Relaxed structures from a DFT study of CH2OH adsorbed on Al/Ni-terminated NiAl(110)

They can include metastable forms and reference structures, such as a clean host or a free molecule. Learned potentials proposed many of the starting structures, and made any amorphous part.

A slab (Al32CH3Ni32O), relaxed in rev-vdW-DF2 with the first 32 atoms held:
69
Lattice="9.9787 0 0 -3.3262 9.408 0 0 0 22.5" pbc="T T F"
Ni 0 0 6
Al 2.495 0 6
Ni 4.989 0 6
Al 7.484 0 6
Al -0.832 2.352 6
Ni 1.663 2.352 6
Al 4.158 2.352 6
Ni 6.652 2.352 6
Ni -1.663 4.704 6
Al 0.832 4.704 6
Ni 3.326 4.704 6
Al 5.821 4.704 6
Al -2.495 7.056 6
Ni 0 7.056 6
Al 2.495 7.056 6
Ni 4.989 7.056 6
Al 0.832 1.176 8.037
Ni 3.326 1.176 8.037
Al 5.821 1.176 8.037
Ni 8.316 1.176 8.037
Ni 0 3.528 8.037
Al 2.495 3.528 8.037
Ni 4.989 3.528 8.037
Al 7.484 3.528 8.037
Al -0.832 5.88 8.037
Ni 1.663 5.88 8.037
Al 4.158 5.88 8.037
Ni 6.653 5.88 8.037
Ni -1.663 8.232 8.037
Al 0.832 8.232 8.037
Ni 3.326 8.232 8.037
Al 5.821 8.232 8.037
Ni 6.653 2.359 10.025
Ni -1.651 4.696 10.03
Al 0.842 4.707 10.04
Ni 3.348 4.72 10.014
Al 5.835 4.712 10.042
Ni -0.007 7.049 10.021
Al 7.473 7.037 10.031
Ni 4.98 7.062 10.028
Al 4.148 9.406 10.048
Al 2.497 0.009 10.098
Ni 4.959 0.027 10.076
Ni 1.655 2.325 10.086
Al 9.146 2.345 10.055
Al 4.151 2.353 10.077
Al 2.49 7.066 10.052
Ni -3.319 9.4 10.058
Ni -1.7 8.141 11.937
Ni 8.306 1.159 11.968
Ni 0.025 3.532 11.952
Ni 5.038 3.578 11.962
Ni 1.672 5.885 11.98
Ni 6.66 5.87 11.981
Ni 3.318 8.234 11.983
Ni 3.358 1.181 12.131
Al 5.845 1.191 12.147
Al 2.522 3.571 12.069
Al 0.823 8.203 12.124
Al 0.799 1.149 12.245
Al 7.514 3.519 12.168
Al -0.82 5.855 12.17
Al 4.164 5.891 12.17
Al 5.804 8.214 12.164
C 2.795 1.361 14.03
O 1.291 1.169 14.122
H 3.017 2.321 14.521
H 3.222 0.554 14.639
H 0.871 1.841 14.695

A slab (Al32CH3Ni32O), relaxed in rev-vdW-DF2 with the first 32 atoms held:
69
Lattice="9.9787 0 0 -3.3262 9.408 0 0 0 22.5" pbc="T T F"
Ni 0 0 6
Al 2.495 0 6
Ni 4.989 0 6
Al 7.484 0 6
Al -0.832 2.352 6
Ni 1.663 2.352 6
Al 4.158 2.352 6
Ni 6.652 2.352 6
Ni -1.663 4.704 6
Al 0.832 4.704 6
Ni 3.326 4.704 6
Al 5.821 4.704 6
Al -2.495 7.056 6
Ni 0 7.056 6
Al 2.495 7.056 6
Ni 4.989 7.056 6
Al 0.832 1.176 8.037
Ni 3.326 1.176 8.037
Al 5.821 1.176 8.037
Ni 8.316 1.176 8.037
Ni 0 3.528 8.037
Al 2.495 3.528 8.037
Ni 4.989 3.528 8.037
Al 7.484 3.528 8.037
Al -0.832 5.88 8.037
Ni 1.663 5.88 8.037
Al 4.158 5.88 8.037
Ni 6.653 5.88 8.037
Ni -1.663 8.232 8.037
Al 0.832 8.232 8.037
Ni 3.326 8.232 8.037
Al 5.821 8.232 8.037
Ni 0.003 0.008 10.025
Ni 1.674 2.346 10.029
Al -0.82 2.359 10.043
Al 4.17 2.352 10.04
Ni 6.672 2.365 10.017
Al 0.818 4.683 10.027
Ni 3.317 4.694 10.018
Al 5.818 4.711 10.049
Ni 8.307 4.71 10.031
Al 7.478 7.056 10.047
Al 7.479 -0.001 10.082
Ni 0.011 7.051 10.056
Al 2.499 7.063 10.094
Ni 4.967 7.079 10.067
Al -0.831 9.402 10.056
Ni 1.659 9.377 10.097
Ni 1.621 5.783 11.929
Ni 3.35 1.184 11.952
Ni 8.365 1.227 11.966
Ni 0.008 3.519 11.981
Ni 5 3.529 11.977
Ni 6.647 5.882 11.979
Ni -1.671 8.217 11.971
Al 5.852 1.213 12.089
Al 4.156 5.846 12.11
Ni 3.356 8.212 12.132
Al 5.843 8.247 12.145
Al 0.86 1.169 12.168
Al 2.508 3.506 12.171
Al 7.491 3.538 12.17
Al -0.846 5.866 12.16
Al 0.798 8.217 12.261
C 2.839 8.188 14.048
O 1.324 8.278 14.132
H 3.119 7.255 14.555
H 3.211 9.038 14.635
H 0.956 7.642 14.776

A slab (Al32CH3Ni32O), relaxed in rev-vdW-DF2 with the first 32 atoms held:
69
Lattice="9.9787 0 0 -3.3262 9.408 0 0 0 22.5" pbc="T T F"
Ni 0 0 6
Al 2.495 0 6
Ni 4.989 0 6
Al 7.484 0 6
Al -0.832 2.352 6
Ni 1.663 2.352 6
Al 4.158 2.352 6
Ni 6.652 2.352 6
Ni -1.663 4.704 6
Al 0.832 4.704 6
Ni 3.326 4.704 6
Al 5.821 4.704 6
Al -2.495 7.056 6
Ni 0 7.056 6
Al 2.495 7.056 6
Ni 4.989 7.056 6
Al 0.832 1.176 8.037
Ni 3.326 1.176 8.037
Al 5.821 1.176 8.037
Ni 8.316 1.176 8.037
Ni 0 3.528 8.037
Al 2.495 3.528 8.037
Ni 4.989 3.528 8.037
Al 7.484 3.528 8.037
Al -0.832 5.88 8.037
Ni 1.663 5.88 8.037
Al 4.158 5.88 8.037
Ni 6.653 5.88 8.037
Ni -1.663 8.232 8.037
Al 0.832 8.232 8.037
Ni 3.326 8.232 8.037
Al 5.821 8.232 8.037
Al 2.511 0.019 10.027
Al 4.155 2.338 10.043
Ni 6.646 2.345 10.025
Al -0.833 2.357 10.047
Ni 1.655 2.357 10.031
Al 0.824 4.704 10.049
Ni 3.321 4.681 10.017
Al 2.5 7.045 10.04
Ni 0.007 7.067 10.018
Ni 1.673 9.399 10.03
Al 7.49 0 10.056
Al 5.82 4.708 10.081
Ni 8.287 4.716 10.067
Al 7.48 7.049 10.095
Ni 5.018 7.069 10.096
Ni -3.317 9.398 10.057
Ni -1.585 8.303 11.93
Ni 3.338 1.171 11.981
Ni 8.327 1.185 11.972
Ni -0.003 3.531 11.979
Ni 4.958 3.464 11.966
Ni 1.666 5.87 11.977
Ni 3.329 8.207 11.952
Al 7.478 3.5 12.144
Al 4.133 5.838 12.088
Al -0.8 5.893 12.11
Ni 6.681 5.854 12.13
Al 0.84 1.193 12.16
Al 5.838 1.151 12.169
Al 2.488 3.518 12.17
Al 0.857 8.226 12.171
Al 5.826 8.265 12.265
C 6.526 6.34 14.047
O 5.949 7.744 14.136
H 5.84 5.71 14.629
H 7.497 6.375 14.559
H 6.438 8.298 14.775

A slab (Al32CH3Ni32O), relaxed in rev-vdW-DF2 with the first 32 atoms held:
69
Lattice="9.9787 0 0 -3.3262 9.408 0 0 0 22.5" pbc="T T F"
Ni 0 0 6
Al 2.495 0 6
Ni 4.989 0 6
Al 7.484 0 6
Al -0.832 2.352 6
Ni 1.663 2.352 6
Al 4.158 2.352 6
Ni 6.652 2.352 6
Ni -1.663 4.704 6
Al 0.832 4.704 6
Ni 3.326 4.704 6
Al 5.821 4.704 6
Al -2.495 7.056 6
Ni 0 7.056 6
Al 2.495 7.056 6
Ni 4.989 7.056 6
Al 0.832 1.176 8.037
Ni 3.326 1.176 8.037
Al 5.821 1.176 8.037
Ni 8.316 1.176 8.037
Ni 0 3.528 8.037
Al 2.495 3.528 8.037
Ni 4.989 3.528 8.037
Al 7.484 3.528 8.037
Al -0.832 5.88 8.037
Ni 1.663 5.88 8.037
Al 4.158 5.88 8.037
Ni 6.653 5.88 8.037
Ni -1.663 8.232 8.037
Al 0.832 8.232 8.037
Ni 3.326 8.232 8.037
Al 5.821 8.232 8.037
Ni 0.001 0.003 10.016
Al 2.504 0.002 10.041
Ni 4.992 0 10.032
Ni 1.682 2.34 10.007
Al 4.162 2.35 10.05
Al 9.142 2.348 10.04
Ni 6.655 2.352 10.04
Al 0.837 4.709 10.048
Ni 3.331 4.705 10.018
Al 5.819 4.697 10.037
Al 2.493 7.062 10.046
Ni 4.973 7.065 10.011
Al 4.155 9.407 10.048
Ni -0.011 7.042 10.068
Al -2.493 7.055 10.061
Ni -1.656 4.708 10.155
Ni 0.054 3.48 11.904
Ni 6.585 5.88 11.921
Ni 3.333 1.176 11.972
Ni 8.315 1.171 11.961
Ni 4.987 3.53 11.964
Ni 1.682 5.89 11.958
Ni 3.326 8.233 11.974
Ni -1.65 8.27 11.952
Al 5.823 8.237 12.139
Al 0.834 1.173 12.157
Al 5.824 1.177 12.164
Al 2.502 3.527 12.151
Al 4.149 5.88 12.161
Al 0.838 8.236 12.163
Al 7.466 3.52 12.285
Al -0.824 5.896 12.35
O 7.994 3.909 14.169
C -1.366 5.29 14.254
H 8.688 3.249 14.384
H 7.833 5.907 14.722
H -0.515 5.211 14.946
